Relaxed crystal structures

Cu2ZrSeS2 (C2/m), relaxed in r2SCAN:
{"group": "C2/m", "cell": {"a": 18.874, "b": 3.809, "c": 6.8, "beta": 98.13}, "sites": [["Cu", "4i", 0.0443, 0, 0.1711], ["Cu", "4i", 0.2931, 0, 0.5617], ["Zr", "4i", 0.3563, 0, 0.9635], ["Se", "4i", 0.2463, 0, 0.2177], ["S", "4i", 0.0801, 0, 0.8468], ["S", "4i", 0.4136, 0, 0.6633]]}

Sr2Cu2ZrSe5 (C2/m), relaxed in r2SCAN:
{"group": "C2/m", "cell": {"a": 13.59, "b": 4.043, "c": 9.511, "beta": 116.08}, "sites": [["Sr", "4i", 0.1717, 0, 0.7013], ["Cu", "4i", 0.4467, 0, 0.7157], ["Zr", "2a", 0, 0, 0], ["Se", "2d", 0, 0.5, 0.5], ["Se", "4i", 0.1555, 0, 0.3023], ["Se", "4i", 0.3809, 0, 0.0545]]}

Na2ZrSe3 (C2/m), relaxed in r2SCAN:
{"group": "C2/m", "cell": {"a": 6.955, "b": 12.061, "c": 7.247, "beta": 108.88}, "sites": [["Na", "2a", 0, 0, 0], ["Na", "2d", 0, 0.5, 0.5], ["Na", "4g", 0, 0.3425, 0], ["Zr", "4h", 0, 0.1686, 0.5], ["Se", "4i", 0.2157, 0, 0.7238], ["Se", "8j", 0.244, 0.1801, 0.2747]]}

Cs2ZrSe3 (Cmcm), relaxed in r2SCAN:
{"group": "Cmcm", "cell": {"a": 13.239, "b": 9.595, "c": 7.181}, "sites": [["Cs", "8g", 0.155, 0.1627, 0.25], ["Zr", "4c", 0, 0.5817, 0.25], ["Se", "4c", 0, 0.8408, 0.25], ["Se", "8e", 0.3638, 0, 0]]}

NaCuZrS3 (Pnma), relaxed in r2SCAN:
{"group": "Pnma", "cell": {"a": 13.003, "b": 3.718, "c": 9.937}, "sites": [["Na", "4c", 0.2306, 0.25, 0.0335], ["Cu", "4c", 0.4918, 0.25, 0.592], ["Zr", "4c", 0.0113, 0.25, 0.3244], ["S", "4c", 0.1023, 0.25, 0.5653], ["S", "4c", 0.3652, 0.25, 0.7518], ["S", "4c", 0.4003, 0.25, 0.3819]]}
